Relaxed structures from a DFT study of Na on Al's site in InAl7N8 (Cm)

They can include metastable forms and reference structures, such as a clean host or a free molecule. Learned potentials proposed many of the starting structures, and made any amorphous part.

A periodic cell (Al27In4N32Na, charge +2, atomic moments summing to 1.3 μB), relaxed in r2SCAN:
64
Lattice="-5.0701 6.3149 5.4776 5.0701 6.3149 -5.4776 -5.1002 6.3149 -5.4806" pbc="T T T"
Al -0.037 11.047 -8.174
Al -2.626 9.439 -7.547
N -0.764 9.465 -7.459
Al 2.536 9.438 -7.27
Al -2.487 12.609 -7.263
N -0.608 12.58 -7.255
N -3.279 7.512 -5.912
N -3.375 8.812 -5.784
In -0.014 9.479 -5.512
N 2.168 9.503 -5.454
In 4.909 6.397 -5.448
N -3.003 12.563 -5.447
N -3.19 15.759 -5.419
Al -2.566 14.163 -4.529
N -5.733 14.301 -4.489
N -5.673 17.268 -4.461
N 0.043 7.763 -4.447
Al 2.236 7.856 -4.441
N -5.94 7.974 -4.367
N -5.744 10.932 -4.447
N -0.633 11.149 -4.435
Al -2.438 11.256 -4.327
Na -2.099 7.453 -4.129
N -3.204 4.702 -2.661
Al -0.042 4.799 -2.723
N 1.879 4.77 -2.727
Al -5.142 7.915 -2.663
Al -5.108 11.025 -2.71
N -3.189 11.032 -2.684
Al 0.012 11.056 -2.674
Al -5.098 14.223 -2.745
N -3.19 14.207 -2.71
Al 0.105 7.896 -2.625
N 1.97 7.879 -2.522
N -3.322 7.906 -2.405
N -0.759 6.346 -1.974
N -0.681 12.646 -1.979
Al -7.573 12.764 -2.037
N -0.624 3.16 -1.868
N -5.804 9.516 -1.919
Al -2.518 9.44 -1.798
Al -7.646 9.493 -1.767
N -0.577 9.479 -1.802
Al -2.569 12.628 -1.81
N -5.699 12.655 -1.81
Al -2.659 6.324 -1.738
Al -0.426 3.086 0.038
Al -5.076 6.317 0.032
In -0.012 6.279 -0.024
In -5.015 9.475 -0.012
N -2.925 9.514 0.034
Al -0.029 9.464 0.033
N -3.06 12.534 -0.015
Al -4.974 12.599 -0.016
N -3.151 6.267 0.082
Al -2.506 7.89 0.832
Al -2.536 4.74 1.004
N -5.772 7.789 0.969
Al -2.478 11.05 0.951
N -5.822 11.22 0.98
Al -7.552 10.696 1.174
N -3.201 7.911 2.542
Al -5.099 7.888 2.69
N -3.159 4.793 2.85

A periodic cell (Al27In4N32Na, charge -1, atomic moments summing to 0.7 μB), relaxed in r2SCAN:
64
Lattice="-5.0701 6.3149 5.4776 5.0701 6.3149 -5.4776 -5.1002 6.3149 -5.4806" pbc="T T T"
Al -0.035 11.043 -8.2
N -0.745 9.473 -7.46
Al -2.649 9.521 -7.327
Al -2.53 12.627 -7.29
N -0.627 12.609 -7.281
Al -2.638 15.793 -7.289
N -3.275 9.734 -5.606
In -5.053 6.358 -5.473
In -0.061 9.47 -5.495
N 2.082 9.466 -5.477
In -5.09 12.615 -5.475
N -2.989 12.682 -5.464
Al -0.038 12.623 -5.438
Al -5.125 15.79 -5.435
N -3.182 15.76 -5.438
Al -2.578 11.077 -4.551
N -0.387 7.723 -4.47
Na -2.61 7.936 -4.498
Al 2.52 7.889 -4.523
N -5.741 8.027 -4.454
N -5.795 10.948 -4.457
N -0.692 11.16 -4.462
Al -2.544 14.217 -4.516
N -5.761 14.315 -4.47
N -5.73 17.278 -4.472
N 1.891 4.797 -2.759
N -3.19 4.723 -2.705
Al -0.019 4.756 -2.729
Al -5.111 7.92 -2.676
Al -0.001 7.862 -2.688
N 1.919 7.878 -2.693
Al -5.103 11.022 -2.735
N -3.186 11.034 -2.716
Al -0.033 11.063 -2.722
Al -5.105 14.225 -2.732
N -3.19 14.227 -2.714
N -3.293 7.922 -2.404
N -0.708 12.634 -1.956
N -0.733 6.305 -1.947
N -5.837 9.496 -1.944
Al -7.574 12.605 -1.896
Al -2.519 3.157 -1.825
N -0.614 3.157 -1.835
Al -2.632 6.331 -1.782
Al -2.517 9.462 -1.787
N -0.582 9.469 -1.807
N -5.654 12.625 -1.843
Al -2.595 12.627 -1.837
N -8.06 12.376 -0.148
Al -0.016 3.198 0.018
In -5.037 9.449 -0.02
Al -5.067 12.573 0.003
N -3.112 12.616 -0.001
N -3.165 6.287 0.078
N -2.939 9.502 0.059
Al -2.558 4.715 0.958
N -5.736 7.782 1.012
Al -2.538 7.895 0.957
Al -7.596 10.998 0.968
N -5.725 11.131 1.005
Al -2.507 11.077 0.953
N -3.199 4.726 2.742
Al -5.089 7.882 2.755
N -3.174 7.884 2.765

A periodic cell (Al27In4N32Na, charge +1, atomic moments summing to 0.7 μB), relaxed in r2SCAN:
64
Lattice="-5.0701 6.3149 5.4776 5.0701 6.3149 -5.4776 -5.1002 6.3149 -5.4806" pbc="T T T"
Al -0.013 11.051 -8.179
N -0.731 9.451 -7.472
Al -2.641 9.543 -7.354
Al 2.518 9.471 -7.286
Al -2.527 12.614 -7.276
N -0.638 12.593 -7.259
Al -2.618 15.839 -7.267
N -3.305 9.851 -5.666
N 1.904 6.337 -5.473
In -4.924 6.401 -5.46
N -2.532 6.397 -5.472
In -0.218 9.336 -5.471
In -5.106 12.588 -5.453
N -3.005 12.74 -5.468
N 1.958 9.417 -5.438
Al -0.02 12.583 -5.431
Al -5.102 15.832 -5.397
N -3.16 15.853 -5.426
N -1.352 7.201 -5.103
Al -2.576 11.137 -4.566
Al 2.559 7.891 -4.528
N -5.849 10.916 -4.49
N -5.735 14.33 -4.498
Al -2.533 14.255 -4.515
N -5.678 17.348 -4.477
N -5.693 8.041 -4.446
N -0.684 11.095 -4.45
Na -3.006 8.262 -4.303
N 1.916 4.82 -2.769
Al -5.085 10.964 -2.797
Al -5.062 14.219 -2.773
N -3.17 4.745 -2.701
Al 0.02 4.734 -2.735
N 1.897 7.903 -2.714
N -3.163 11.027 -2.725
Al -0.024 11.08 -2.703
N -3.166 14.234 -2.72
Al -5.14 7.898 -2.62
Al 0.075 7.889 -2.4
N -3.335 7.936 -2.256
N -0.727 6.316 -1.995
Al -7.488 12.648 -1.951
N -5.596 12.576 -1.975
N -5.841 9.489 -1.937
N -0.669 12.638 -1.902
N -0.643 3.16 -1.839
Al -2.638 6.332 -1.751
N -0.581 9.493 -1.79
Al -2.579 12.642 -1.84
Al -2.515 9.487 -1.737
Al -5.04 12.355 -0.16
Al -0.033 3.227 -0.033
In -4.982 9.35 -0.034
N -3.154 6.275 0.106
N -2.894 9.535 0.095
Al -2.615 4.698 0.982
N -5.732 7.731 1.026
Al -2.514 7.904 0.958
Al -7.494 11.01 1.017
N -5.642 11.038 0.997
Al -2.485 11.116 0.962
N -3.197 4.774 2.812
Al -5.084 7.886 2.762
N -3.161 7.896 2.772

A periodic cell (Al27In4N32Na, charge -2), relaxed in r2SCAN:
64
Lattice="-5.0701 6.3149 5.4776 5.0701 6.3149 -5.4776 -5.1002 6.3149 -5.4806" pbc="T T T"
Al -0.046 11.014 -8.178
N -0.743 9.426 -7.464
Al -2.62 9.472 -7.318
Al -2.501 12.606 -7.283
Al -2.651 15.815 -7.29
N -0.677 12.372 -7.139
In -5.078 6.336 -5.46
N -2.958 6.314 -5.477
Al -0.036 6.306 -5.463
N 1.895 6.296 -5.461
N -3.157 9.48 -5.465
In -0.036 9.506 -5.51
N 2.059 9.508 -5.485
N -3.006 12.636 -5.441
Al -0.054 12.587 -5.427
Al -5.124 15.796 -5.423
N -3.197 15.784 -5.418
N -0.617 7.788 -4.503
Al -2.505 7.895 -4.513
Al 2.52 7.906 -4.548
N -5.754 10.95 -4.475
Al -2.559 11.053 -4.511
Al -2.547 14.209 -4.521
N -5.766 14.32 -4.47
N -5.758 17.26 -4.458
N -0.693 11.138 -4.412
N -3.185 4.719 -2.72
N 1.889 4.741 -2.725
Al -0.009 4.755 -2.742
Na -5.119 7.901 -2.697
N -2.9 7.92 -2.717
Al -0.046 7.874 -2.726
N 1.897 7.874 -2.706
N -3.192 11.038 -2.704
Al -5.119 11.055 -2.713
Al -0.022 11.075 -2.701
Al -5.095 14.22 -2.736
N -3.18 14.23 -2.709
N -0.684 6.289 -1.951
N -0.721 12.626 -1.958
N -0.582 3.181 -1.86
Al -2.498 3.17 -1.822
Al -2.585 6.331 -1.838
Al -2.47 9.464 -1.829
N -0.538 9.493 -1.784
N -5.936 9.726 -1.845
Al -7.582 12.624 -1.832
Al -2.6 12.629 -1.817
N -5.666 12.675 -1.835
Al -0.028 3.163 0.007
N -3.151 6.317 0.032
In 0.003 6.32 -0.005
In -5.075 9.457 -0.04
N -2.956 9.474 0.011
N -0.76 1.718 0.76
Al -2.537 4.736 0.957
N -5.739 7.774 1.013
Al -2.545 7.894 0.952
Al -7.604 11.05 0.952
Al -2.537 11.055 0.954
N -5.733 11.166 1.012
N -3.206 4.781 2.747
Al -5.101 7.876 2.759
N -3.185 7.874 2.763

A periodic cell (Al27In4N32Na), relaxed in r2SCAN:
64
Lattice="-5.0701 6.3149 5.4776 5.0701 6.3149 -5.4776 -5.1002 6.3149 -5.4806" pbc="T T T"
Al -0.057 10.944 -8.151
N -0.743 9.362 -7.434
Al -2.761 15.734 -7.4
Al -2.618 9.446 -7.307
Al -2.544 12.556 -7.27
N -0.733 12.26 -7.083
In -0.034 9.545 -5.489
N 2.072 9.511 -5.466
N -3.108 15.791 -5.484
N -3.017 6.349 -5.446
N 1.97 6.343 -5.422
N -3.175 9.48 -5.437
Al -5.121 9.62 -5.413
N -2.994 12.637 -5.426
Al -0.066 12.558 -5.395
Al -5.078 15.84 -5.424
In -5.139 6.48 -5.299
N -0.584 7.773 -4.559
N -5.755 11.122 -4.564
Al -2.453 7.91 -4.531
Al -2.556 11.065 -4.494
Al -2.533 14.204 -4.521
N -5.768 14.383 -4.472
Al 2.385 7.963 -4.423
N -5.749 17.303 -4.445
N -0.693 11.151 -4.334
N -5.956 8.503 -4.04
Al -5.1 11.056 -2.857
Al 0.003 4.675 -2.768
N -3.184 4.701 -2.729
N 1.883 4.689 -2.735
N 1.764 7.803 -2.663
N -2.696 7.914 -2.707
Al -0.184 7.852 -2.737
N -3.197 11.037 -2.685
Al -5.105 14.171 -2.733
N -3.186 14.213 -2.712
N -5.986 9.351 -2.592
Al -0.003 11.104 -2.63
Na -4.778 7.555 -2.508
N -0.665 6.203 -1.999
Al -2.518 3.148 -1.812
N -0.593 3.126 -1.777
Al -2.511 6.272 -1.827
Al -2.417 9.491 -1.821
N -0.507 9.519 -1.755
Al -7.612 12.626 -1.816
N -5.677 12.553 -1.828
Al -2.593 12.642 -1.8
N -0.697 12.686 -1.839
In -5.123 9.398 -0.208
In 0.039 6.45 -0.08
N -3.168 6.33 0.007
N -3.005 9.482 -0.025
Al -5.058 12.607 0.003
Al -2.53 4.783 0.944
Al -2.555 7.905 0.938
Al -7.614 11.059 0.941
N -5.719 11.095 0.918
N -5.722 7.788 1.001
Al -2.543 11.041 0.96
N -3.181 4.777 2.76
Al -5.076 7.885 2.767
N -3.175 7.861 2.758

A periodic cell (Al27In4N32Na, atomic moments summing to 1.4 μB), relaxed in r2SCAN:
64
Lattice="-5.0701 6.3149 5.4776 5.0701 6.3149 -5.4776 -5.1002 6.3149 -5.4806" pbc="T T T"
Al -0.051 10.996 -8.175
N -0.747 9.415 -7.454
Al -2.623 9.473 -7.323
Al -2.496 12.587 -7.278
Al -2.711 15.798 -7.297
N -0.656 12.386 -7.145
In -5.082 6.32 -5.456
N -2.971 6.316 -5.475
Al -0.033 6.313 -5.46
N 1.901 6.305 -5.456
N -3.164 9.481 -5.463
In -0.032 9.519 -5.509
N 2.071 9.493 -5.479
N -3.011 12.63 -5.452
Al -0.053 12.583 -5.416
Al -5.119 15.791 -5.413
N -3.182 15.786 -5.431
Al -2.497 7.902 -4.579
N -0.621 7.795 -4.487
Al 2.486 7.903 -4.537
N -5.754 10.959 -4.489
Al -2.551 11.058 -4.521
Al -2.554 14.2 -4.521
N -5.766 14.319 -4.467
N -5.761 17.26 -4.456
N -0.687 11.141 -4.402
Al -5.09 11.105 -2.763
N -3.194 4.706 -2.723
N 1.875 4.744 -2.724
Al -0.023 4.752 -2.749
Na -5.089 7.893 -2.68
N -2.857 7.915 -2.722
Al -0.012 7.872 -2.726
N 1.92 7.859 -2.702
N -3.188 11.031 -2.707
Al -0.016 11.077 -2.696
Al -5.099 14.214 -2.733
N -3.188 14.219 -2.712
N -0.715 6.306 -1.972
N -0.593 3.177 -1.857
N -5.934 9.74 -1.861
N -0.719 12.633 -1.942
Al -2.51 3.154 -1.828
Al -2.606 6.268 -1.805
Al -2.44 9.517 -1.8
N -0.531 9.478 -1.788
Al -7.596 12.638 -1.835
N -5.676 12.649 -1.822
Al -2.603 12.635 -1.817
Al -0.012 3.207 -0.022
N -3.157 6.315 0.04
In 0.001 6.339 -0.021
In -5.068 9.448 0.004
N -2.964 9.473 0.007
N -0.751 1.746 0.78
Al -2.539 4.736 0.957
N -5.745 7.771 1.012
Al -2.541 7.891 0.96
Al -7.621 11.05 0.954
Al -2.539 11.057 0.962
N -5.743 11.162 0.99
N -3.19 4.773 2.761
Al -5.099 7.878 2.757
N -3.19 7.878 2.763

A periodic cell (Al27In4N32Na, charge -1, atomic moments summing to 0.7 μB), relaxed in r2SCAN:
64
Lattice="-5.0701 6.3149 5.4776 5.0701 6.3149 -5.4776 -5.1002 6.3149 -5.4806" pbc="T T T"
Al -0.041 11.002 -8.166
N -0.738 9.413 -7.454
Al -2.614 9.463 -7.315
Al -2.504 12.584 -7.271
Al -2.707 15.798 -7.293
N -0.677 12.366 -7.134
N -2.959 6.316 -5.468
Al -0.026 6.304 -5.46
N 1.908 6.295 -5.453
N -3.154 9.473 -5.459
In -0.035 9.51 -5.502
N 2.064 9.501 -5.477
In -5.067 6.33 -5.437
N -3.006 12.628 -5.435
Al -0.047 12.577 -5.422
Al -5.116 15.793 -5.411
N -3.18 15.784 -5.419
N -0.605 7.782 -4.502
Al -2.491 7.895 -4.506
Al 2.47 7.906 -4.531
N -5.752 10.952 -4.48
Al -2.552 11.049 -4.507
Al -2.546 14.2 -4.515
N -5.76 14.317 -4.462
N -0.688 11.14 -4.396
N -5.753 17.261 -4.449
N -3.182 4.714 -2.716
Al -0.007 4.739 -2.744
N 1.887 4.729 -2.723
Na -5.103 7.873 -2.68
N -2.9 7.92 -2.713
Al -0.057 7.864 -2.721
N 1.896 7.858 -2.696
N -3.184 11.031 -2.695
Al -5.092 11.077 -2.748
Al -0.016 11.075 -2.688
Al -5.091 14.21 -2.728
N -3.178 14.22 -2.703
N -0.685 6.274 -1.959
N -5.948 9.724 -1.867
N -0.712 12.634 -1.93
Al -2.504 3.164 -1.819
N -0.585 3.165 -1.847
Al -2.584 6.325 -1.835
Al -2.451 9.459 -1.825
N -0.521 9.489 -1.774
Al -7.586 12.63 -1.827
N -5.666 12.646 -1.826
Al -2.597 12.628 -1.811
Al -0.006 3.195 -0.004
N -3.148 6.313 0.035
In 0.005 6.327 -0.015
In -5.06 9.438 -0.027
N -2.953 9.471 0.008
N -0.775 1.742 0.778
Al -2.536 4.738 0.957
N -5.736 7.767 1.015
Al -2.537 7.887 0.954
Al -7.609 11.049 0.962
Al -2.532 11.048 0.962
N -5.73 11.149 0.995
N -3.195 4.777 2.758
Al -5.091 7.873 2.76
N -3.181 7.871 2.764

A periodic cell (Al55In8N64Na, charge -2), relaxed in r2SCAN:
128
Lattice="-10.1702 -6.3149 -0.003 10.1702 -6.3149 0.003 0.0301 -6.3149 10.9582" pbc="T T T"
In -5.052 -9.486 0.005
Al -0.025 -9.478 0.044
N 1.926 -9.474 0.02
In -10.16 -6.315 0.008
N -8.038 -6.315 0.002
Al -5.089 -6.314 0.032
N -3.144 -6.315 0.026
In -0.016 -6.315 0.002
N 2.091 -6.315 0.003
Al 5.061 -6.314 0.044
N 7.013 -6.315 0.016
Al -0.025 -3.152 0.043
N 1.925 -3.155 0.019
In -5.052 -3.143 0.005
Al -7.6 -7.9 0.948
Al -2.545 -11.024 0.961
Al 2.57 -11.044 0.951
N -0.651 -10.94 1.02
N -0.662 -8.009 1.021
Al -2.547 -7.898 0.966
Al 2.527 -7.891 0.951
Al 7.625 -7.921 0.964
N -5.723 -7.784 1.002
N 4.385 -7.778 0.99
N 4.384 -4.85 0.99
N -5.723 -4.845 1.002
Al -2.547 -4.731 0.967
Al 2.526 -4.738 0.951
N -0.662 -4.62 1.021
N -0.652 -1.69 1.02
N -3.289 -10.824 2.611
N 6.882 -8.12 2.614
N 1.95 -10.988 2.736
N -8.221 -7.956 2.733
Al 5.077 -7.904 2.731
Al 5.077 -4.726 2.731
Al 5.065 -11.074 2.766
Al 0.029 -11.037 2.765
Al -10.141 -7.908 2.762
Al -5.105 -7.871 2.763
Al -0.01 -7.913 2.764
N 1.903 -7.903 2.766
N -3.183 -7.833 2.773
N -3.184 -4.796 2.773
Al -0.009 -4.716 2.764
N 1.903 -4.726 2.766
N -0.708 -9.471 3.521
N -5.844 -6.315 3.513
N 4.387 -6.315 3.505
N -0.708 -3.159 3.521
Na -2.46 -12.629 3.613
Al -2.617 -9.461 3.623
Al 7.553 -9.483 3.627
N -0.194 -12.63 3.688
Al 2.38 -12.63 3.657
Al -7.572 -9.48 3.655
N -5.677 -9.459 3.681
Al 2.598 -9.464 3.658
N 4.493 -9.485 3.684
Al -2.495 -6.314 3.663
N -0.57 -6.315 3.67
Al 2.505 -6.315 3.65
In -5.007 -12.63 5.449
Al 0.023 -12.629 5.529
N -8.044 -9.473 5.489
Al -5.086 -9.482 5.515
N -3.135 -9.464 5.51
In 0.014 -9.476 5.473
N 2.127 -9.471 5.491
Al 5.085 -9.462 5.518
N 7.036 -9.481 5.514
In 10.183 -9.469 5.476
In -5.09 -6.315 5.457
N -2.968 -6.315 5.492
Al -0.007 -6.315 5.516
N 1.941 -6.315 5.504
N 1.994 -12.629 5.564
N -2.986 -12.629 5.743
Al 2.578 -14.216 6.447
Al -7.598 -11.051 6.427
Al 7.644 -11.055 6.435
Al 2.578 -11.043 6.447
Al -2.526 -7.889 6.432
Al 2.572 -7.893 6.43
Al -2.516 -14.203 6.467
N -0.622 -14.104 6.512
N -0.622 -11.154 6.512
Al -2.516 -11.055 6.467
N -5.733 -10.943 6.492
N 4.456 -10.931 6.503
N -5.715 -8.012 6.5
N 4.437 -8.001 6.495
N -0.642 -7.778 6.497
N -0.642 -4.852 6.497
Al 0.021 -14.193 8.243
N -8.24 -11.07 8.24
Al 0.02 -11.066 8.243
Al -5.065 -11.032 8.228
Al 5.099 -11.029 8.243
N 7.013 -11.036 8.247
Al -5.072 -7.915 8.24
N -3.157 -7.908 8.243
Al 0.014 -7.874 8.236
N 1.93 -7.874 8.243
Al 5.105 -7.912 8.231
Al 0.014 -4.756 8.237
N -3.157 -14.253 8.28
N 1.935 -14.192 8.256
N 1.934 -11.067 8.255
N -3.157 -11.006 8.279
N -0.692 -12.629 8.999
N -5.774 -9.476 9.007
N 4.396 -9.468 9.01
N -0.683 -6.315 9.008
Al -2.464 -15.79 9.13
N -0.542 -15.792 9.145
Al 2.511 -15.788 9.136
Al -7.551 -12.63 9.128
N -5.633 -12.629 9.141
Al -2.586 -12.63 9.124
Al 2.61 -12.629 9.141
N 4.53 -12.629 9.143
Al 7.594 -12.63 9.136
Al -2.464 -9.469 9.129
N -0.542 -9.467 9.145
Al 2.511 -9.472 9.136
N -2.916 -15.771 10.932
N -2.916 -9.489 10.931

A periodic cell (Al27In4N32Na, charge -2), relaxed in HSE06:
64
Lattice="-5.0701 6.3149 5.4776 5.0701 6.3149 -5.4776 -5.1002 6.3149 -5.4806" pbc="T T T"
Al -0.003 11.042 -8.193
N -0.739 9.481 -7.434
Al -2.649 9.469 -7.338
Na -2.507 12.63 -7.339
N -0.249 12.631 -7.271
Al -2.649 15.792 -7.339
N -3.012 6.315 -5.473
N 1.919 6.315 -5.453
In 5.051 6.315 -5.474
N -3.173 9.48 -5.459
In 0.006 9.477 -5.485
N 2.106 9.515 -5.502
N -3.174 15.781 -5.46
Al -0.029 6.315 -5.445
Al -5.124 9.476 -5.437
Al -5.124 15.785 -5.437
N -3.039 12.631 -5.202
N -0.702 7.783 -4.511
Al -2.561 7.901 -4.548
Al 2.51 7.939 -4.524
N -5.762 8.005 -4.46
N -5.754 10.943 -4.465
Al -2.558 11.058 -4.479
N -0.659 11.151 -4.453
Al -2.557 14.204 -4.479
N -5.754 14.318 -4.465
N -5.762 17.256 -4.46
N 1.769 4.514 -2.867
N 1.769 8.117 -2.867
N -3.152 4.686 -2.75
Al -0.044 4.727 -2.755
N -3.15 7.945 -2.751
Al -0.043 7.904 -2.756
Al -5.072 7.904 -2.716
Al -5.104 11.026 -2.725
N -3.196 11.009 -2.663
Al -0.01 11.066 -2.715
Al -5.104 14.235 -2.725
N -3.196 14.251 -2.662
N -0.745 6.316 -1.981
N -5.809 9.466 -1.957
N -0.726 12.631 -1.957
N -0.601 3.135 -1.795
Al -2.497 3.167 -1.827
Al -2.695 6.315 -1.826
Al -2.496 9.464 -1.826
N -0.601 9.495 -1.796
Al -7.584 12.631 -1.815
N -5.662 12.631 -1.819
Al -2.62 12.63 -1.828
Al -5.073 6.315 0.047
In 0.033 6.316 -0.036
N -2.964 9.43 -0.025
In -5.065 9.469 -0.007
N -3.107 6.316 0.075
Al -7.631 11.044 0.93
Al -2.525 4.741 0.973
N -5.729 7.794 1.024
Al -2.524 7.89 0.974
Al -2.56 11.007 0.954
N -5.772 11.162 0.967
N -3.169 4.797 2.784
N -3.169 7.835 2.784
Al -5.081 7.88 2.762

A periodic cell (Al27In4N32Na, charge -1, net moment 1 μB), relaxed in HSE06:
64
Lattice="-5.0701 6.3149 5.4776 5.0701 6.3149 -5.4776 -5.1002 6.3149 -5.4806" pbc="T T T"
Al -0.013 11.043 -8.196
N -0.736 9.475 -7.443
Al -2.642 9.462 -7.346
Na -2.537 12.631 -7.3
N -0.285 12.631 -7.26
Al -2.642 15.8 -7.346
N 1.918 6.316 -5.453
N -3.173 9.474 -5.466
In 0.01 9.474 -5.498
N 2.109 9.51 -5.503
N -3.173 15.787 -5.466
Al -0.031 6.316 -5.449
Al -5.127 9.465 -5.449
Al -5.127 15.797 -5.449
N -3.1 12.631 -5.084
Al -2.56 7.888 -4.553
N -0.699 7.789 -4.518
Al 2.514 7.931 -4.52
N -5.76 8.003 -4.465
N -5.741 10.941 -4.475
N -0.661 11.158 -4.471
N -5.741 14.32 -4.475
N -5.76 17.258 -4.465
Al -2.529 10.967 -4.45
Al -2.528 14.294 -4.45
N 1.779 4.524 -2.855
N 1.78 8.108 -2.855
N -3.158 4.688 -2.754
Al -0.037 4.72 -2.771
N -3.158 7.943 -2.754
Al -0.036 7.912 -2.771
Al -5.083 7.904 -2.719
Al -5.109 11.03 -2.726
N -3.196 11.021 -2.676
Al -0.009 11.07 -2.72
Al -5.109 14.231 -2.726
N -3.196 14.24 -2.676
N -0.741 6.316 -2.01
N -5.806 9.471 -1.966
N -0.725 12.631 -1.964
N -0.601 3.135 -1.809
Al -2.495 3.174 -1.826
Al -2.69 6.316 -1.848
Al -2.495 9.458 -1.825
N -0.602 9.496 -1.809
Al -7.584 12.631 -1.826
N -5.661 12.631 -1.827
Al -2.611 12.631 -1.815
In -0.067 6.316 -0.066
Al -5.035 6.315 0.042
N -2.961 9.436 -0.025
In -5.06 9.473 -0.02
N -8.083 12.63 -0.009
In -0.019 12.63 -0.002
N -3.088 6.316 0.059
Al -7.63 11.058 0.925
Al -2.524 4.734 0.969
N -5.73 7.788 1.006
Al -2.524 7.898 0.969
Al -2.556 11.016 0.957
N -5.77 11.157 0.96
N -3.168 4.794 2.769
N -3.168 7.837 2.769
Al -5.079 7.876 2.757

A periodic cell (Al27In4N32Na, net moment 2 μB), relaxed in HSE06:
64
Lattice="-5.0701 6.3149 5.4776 5.0701 6.3149 -5.4776 -5.1002 6.3149 -5.4806" pbc="T T T"
Al 0.01 11.044 -8.193
N -0.727 9.484 -7.431
Al -2.597 9.405 -7.278
Na -2.543 12.614 -7.292
N -0.303 12.622 -7.261
Al -2.641 15.796 -7.341
N -3.004 6.32 -5.484
Al -0.035 6.324 -5.451
N -3.171 9.481 -5.455
In 0.021 9.478 -5.48
N 2.118 9.507 -5.499
N -3.17 15.785 -5.463
N 1.918 6.318 -5.448
Al -5.129 9.47 -5.44
Al -5.117 15.795 -5.447
N -3.106 12.628 -5.093
N -0.695 7.792 -4.511
Al -2.554 7.886 -4.538
Al 2.527 7.932 -4.522
N -5.753 8.004 -4.464
N -5.739 10.945 -4.47
N -0.66 11.157 -4.465
N -5.74 14.33 -4.465
Al -2.531 14.286 -4.452
N -5.752 17.264 -4.458
Al -2.525 10.979 -4.439
N 1.751 4.463 -2.889
N -3.139 4.691 -2.754
Al -0.141 4.737 -2.758
Al -0.043 7.919 -2.763
N 1.782 8.086 -2.85
Al -5.087 7.902 -2.717
N -3.161 7.944 -2.744
Al -5.109 11.029 -2.721
N -3.196 11.021 -2.669
Al -0.011 11.072 -2.715
Al -5.102 14.233 -2.72
N -3.193 14.241 -2.675
N -0.737 6.327 -1.991
N -5.811 9.469 -1.968
N -0.725 12.632 -1.956
N -0.592 3.143 -1.814
Al -2.498 3.166 -1.822
Al -2.697 6.322 -1.837
Al -2.499 9.46 -1.821
N -0.604 9.497 -1.8
Al -7.581 12.627 -1.824
N -5.663 12.635 -1.826
Al -2.61 12.634 -1.819
In -0.005 0.009 -0.002
Al -5.041 6.312 0.047
In -0.069 6.325 -0.044
N -2.973 9.444 -0.007
In -5.078 9.462 -0.03
N -3.092 6.319 0.064
Al -2.517 11.033 0.873
Al -7.628 11.056 0.916
Al -2.521 4.734 0.97
N -5.731 7.787 1.009
Al -2.518 7.896 0.965
N -5.759 11.156 0.959
N -3.17 4.794 2.768
Al -5.089 7.87 2.758
N -3.172 7.864 2.766

A periodic cell (Al27In4N32Na, charge +2), relaxed in HSE06:
64
Lattice="-5.0701 6.3149 5.4776 5.0701 6.3149 -5.4776 -5.1002 6.3149 -5.4806" pbc="T T T"
Al 0.051 11.031 -8.19
Na -2.216 12.89 -7.503
N -0.751 9.507 -7.421
Al -2.642 15.835 -7.38
N -0.085 12.637 -7.263
Al -2.579 9.302 -7.117
N -3.421 11.665 -6.106
Al -0.019 6.326 -5.456
N 1.929 6.347 -5.502
In -5.045 6.368 -5.486
In 0.027 9.49 -5.463
N 2.117 9.536 -5.492
Al -5.095 15.82 -5.462
N -3.157 15.814 -5.483
Al -5.13 9.427 -5.401
N -3.183 9.239 -5.349
Al -2.496 7.777 -4.472
N -0.651 7.783 -4.511
Al 2.507 7.968 -4.525
Al -2.542 10.789 -4.511
N -5.711 10.953 -4.483
N -0.723 11.185 -4.484
N -5.704 14.375 -4.454
N -5.752 17.297 -4.45
N -5.787 7.982 -4.434
Al -2.474 14.561 -4.342
N 1.748 8.145 -2.871
N -3.105 4.656 -2.769
N -3.181 11.055 -2.751
Al -0.059 7.939 -2.747
Al -5.016 7.952 -2.733
N -3.142 7.971 -2.729
Al -5.099 11.052 -2.735
Al -0.019 11.1 -2.727
Al -5.113 14.249 -2.703
N -3.197 14.258 -2.699
Al -0.284 4.827 -2.649
N -0.88 6.412 -1.983
N -5.802 9.487 -1.974
Al -2.486 9.469 -1.862
Al -2.587 12.658 -1.898
N -0.71 12.657 -1.95
Al -2.489 3.182 -1.781
N -0.578 3.151 -1.801
Al -2.827 6.346 -1.8
N -0.607 9.546 -1.79
Al -7.574 12.628 -1.834
N -5.655 12.647 -1.827
N 1.55 4.732 -1.72
In -0.187 6.38 -0.057
In -5.07 9.469 -0.041
N -2.973 9.472 -0.012
N -8.028 12.587 -0.009
Al -5.01 6.311 0.066
N -3.079 6.353 0.132
Al -2.383 11.091 0.522
Al -7.568 11.077 0.928
Al -2.506 4.752 0.985
N -5.791 7.778 0.997
Al -2.5 7.938 0.992
N -5.667 11.152 1.018
N -3.176 4.821 2.758
Al -5.076 7.885 2.763
N -3.169 7.907 2.773
